Relaxed surfaces of SrIrIn2 (Cmcm)

Miller indices refer to the conventional cell with roughly a = 4.4 Å, b = 11.1 Å, c = 8.1 Å. A slab's termination, or an adsorbate's site, needn't be the most stable one. Unless it was free, the lattice is the bulk crystal's, which may come from another functional.

A (100) slab with N added as an adsorbate (16 In, 8 Ir, 1 N and 8 Sr atoms), relaxed in RPBE with the first 16 atoms held:
33
Lattice="8.2239 0 0 0 11.3503 0 0 0 22.0021" pbc="T T F"
In 4.464 3.744 6.389
In 7.872 3.744 6.389
In 0.352 7.606 6.389
In 3.76 7.606 6.389
Sr 6.168 0.541 6.502
Sr 2.056 10.809 6.502
Ir 2.056 2.477 6.726
Ir 6.168 8.873 6.726
Sr 2.056 4.985 8.517
Sr 6.168 6.365 8.517
Ir 6.168 3.14 8.565
Ir 2.056 8.21 8.565
In 0.411 1.677 8.772
In 3.701 1.677 8.772
In 4.523 9.674 8.772
In 7.813 9.674 8.772
In 7.809 3.933 10.681
In 3.675 7.347 10.738
Sr 6.161 0.634 10.81
In 4.574 4.016 10.829
In 0.39 7.38 10.772
Sr 2.074 10.678 10.881
Ir 2.092 2.559 11.028
Ir 6.152 8.841 10.979
Ir 2.101 8.203 12.772
In 0.326 1.589 12.912
In 4.006 1.972 12.991
Ir 6.43 3.43 13.018
In 7.952 9.587 13.048
In 4.387 9.705 13.075
Sr 1.469 5.086 13.256
Sr 5.853 6.61 13.27
N 7.29 4.716 13.963

A (100) slab with N added as an adsorbate (16 In, 8 Ir, 1 N and 8 Sr atoms), relaxed in RPBE with the first 16 atoms held:
33
Lattice="8.2239 0 0 0 11.3503 0 0 0 22.0021" pbc="T T F"
In 4.464 3.744 6.389
In 7.872 3.744 6.389
In 0.352 7.606 6.389
In 3.76 7.606 6.389
Sr 6.168 0.541 6.502
Sr 2.056 10.809 6.502
Ir 2.056 2.477 6.726
Ir 6.168 8.873 6.726
Sr 2.056 4.985 8.517
Sr 6.168 6.365 8.517
Ir 6.168 3.14 8.565
Ir 2.056 8.21 8.565
In 0.411 1.677 8.772
In 3.701 1.677 8.772
In 4.523 9.674 8.772
In 7.813 9.674 8.772
In 4.542 4.022 10.73
In 0.412 7.372 10.685
In 7.822 3.986 10.757
In 3.694 7.326 10.773
Sr 6.147 0.688 10.949
Ir 6.159 8.775 10.88
Ir 2.061 2.52 10.955
Sr 1.993 10.627 10.996
Ir 6.147 3.215 12.781
Ir 1.899 7.974 12.952
In 4.337 9.341 13.004
In 3.796 1.811 13.088
In 0.291 1.851 13.103
Sr 2.188 5.002 13.061
In 7.619 9.716 13.103
Sr 6.5 6.368 13.168
N 0.349 7.734 13.907

A (100) slab with O added as an adsorbate (16 In, 8 Ir, 1 O and 8 Sr atoms), relaxed in RPBE with the first 16 atoms held:
33
Lattice="8.2239 0 0 0 11.3503 0 0 0 22.0021" pbc="T T F"
In 4.464 3.744 6.389
In 7.872 3.744 6.389
In 0.352 7.606 6.389
In 3.76 7.606 6.389
Sr 6.168 0.541 6.502
Sr 2.056 10.809 6.502
Ir 2.056 2.477 6.726
Ir 6.168 8.873 6.726
Sr 2.056 4.985 8.517
Sr 6.168 6.365 8.517
Ir 6.168 3.14 8.565
Ir 2.056 8.21 8.565
In 0.411 1.677 8.772
In 3.701 1.677 8.772
In 4.523 9.674 8.772
In 7.813 9.674 8.772
In 3.752 7.279 10.642
In 4.501 4.032 10.719
In 7.817 4.082 10.731
In 0.45 7.311 10.685
Ir 2.04 2.549 10.878
Ir 6.173 8.803 10.914
Sr 6.168 0.713 11.034
Sr 1.959 10.655 11.074
Ir 6.193 3.213 12.742
Ir 2.281 8.12 12.708
In 4.559 9.554 13.047
In 0.437 2.099 13.124
In 3.69 2.206 13.152
In 7.847 8.774 13.261
Sr 5.392 6.095 13.507
Sr 0.969 5.616 13.785
O 7.375 6.901 14.268

A (100) slab with O added as an adsorbate (16 In, 8 Ir, 1 O and 8 Sr atoms), relaxed in RPBE with the first 16 atoms held:
33
Lattice="8.2239 0 0 0 11.3503 0 0 0 22.0021" pbc="T T F"
In 4.464 3.744 6.389
In 7.872 3.744 6.389
In 0.352 7.606 6.389
In 3.76 7.606 6.389
Sr 6.168 0.541 6.502
Sr 2.056 10.809 6.502
Ir 2.056 2.477 6.726
Ir 6.168 8.873 6.726
Sr 2.056 4.985 8.517
Sr 6.168 6.365 8.517
Ir 6.168 3.14 8.565
Ir 2.056 8.21 8.565
In 0.411 1.677 8.772
In 3.701 1.677 8.772
In 4.523 9.674 8.772
In 7.813 9.674 8.772
In 4.533 3.959 10.733
In 7.776 4.011 10.71
In 0.448 7.339 10.71
In 3.691 7.391 10.733
Ir 2.018 2.667 10.845
Ir 6.206 8.683 10.845
Sr 6.041 0.582 11.187
Sr 2.183 10.769 11.187
O 4.112 0 12.564
Ir 6.18 3.29 12.807
Ir 2.043 8.061 12.807
Sr 2.065 5.101 13.021
Sr 6.159 6.249 13.021
In 0.368 2.017 13.11
In 7.855 9.333 13.11
In 3.724 2.053 13.287
In 4.5 9.298 13.287

A (100) slab with O added as an adsorbate (16 In, 8 Ir, 1 O and 8 Sr atoms), relaxed in RPBE with the first 16 atoms held:
33
Lattice="8.2239 0 0 0 11.3503 0 0 0 22.0021" pbc="T T F"
In 4.464 3.744 6.389
In 7.872 3.744 6.389
In 0.352 7.606 6.389
In 3.76 7.606 6.389
Sr 6.168 0.541 6.502
Sr 2.056 10.809 6.502
Ir 2.056 2.477 6.726
Ir 6.168 8.873 6.726
Sr 2.056 4.985 8.517
Sr 6.168 6.365 8.517
Ir 6.168 3.14 8.565
Ir 2.056 8.21 8.565
In 0.411 1.677 8.772
In 3.701 1.677 8.772
In 4.523 9.674 8.772
In 7.813 9.674 8.772
In 0.425 7.402 10.671
In 4.542 3.998 10.75
In 7.825 3.971 10.755
In 3.649 7.37 10.838
Sr 2.041 10.675 10.836
Sr 6.149 0.682 10.893
Ir 2.067 2.512 10.964
Ir 6.185 8.823 11.022
Ir 6.145 3.128 12.769
Ir 1.849 7.976 12.947
In 4.21 9.417 12.961
In 7.889 9.729 12.989
In 3.81 1.707 13.064
In 0.3 1.777 13.053
Sr 2.224 4.895 13.222
Sr 6.715 6.278 13.257
O 0.71 6.506 13.867

A (100) slab (16 In, 8 Ir and 8 Sr atoms), relaxed in RPBE with the first 16 atoms held:
32
Lattice="8.2239 0 0 0 11.3503 0 0 0 22.0021" pbc="T T F"
In 4.464 3.744 6.389
In 7.872 3.744 6.389
In 0.352 7.606 6.389
In 3.76 7.606 6.389
Sr 6.168 0.541 6.502
Sr 2.056 10.809 6.502
Ir 2.056 2.477 6.726
Ir 6.168 8.873 6.726
Sr 2.056 4.985 8.517
Sr 6.168 6.365 8.517
Ir 6.168 3.14 8.565
Ir 2.056 8.21 8.565
In 0.411 1.677 8.772
In 3.701 1.677 8.772
In 4.523 9.674 8.772
In 7.813 9.674 8.772
In 4.525 3.992 10.731
In 7.82 3.991 10.729
In 0.41 7.358 10.729
In 3.705 7.358 10.731
Ir 2.058 2.536 10.947
Ir 6.168 8.815 10.946
Sr 6.17 0.69 10.97
Sr 2.049 10.658 10.972
Ir 6.171 3.193 12.776
Ir 2.054 8.157 12.777
Sr 2.068 5.124 12.982
Sr 6.183 6.225 12.99
In 0.345 1.899 13.116
In 3.771 1.901 13.106
In 7.876 9.44 13.117
In 4.452 9.454 13.107
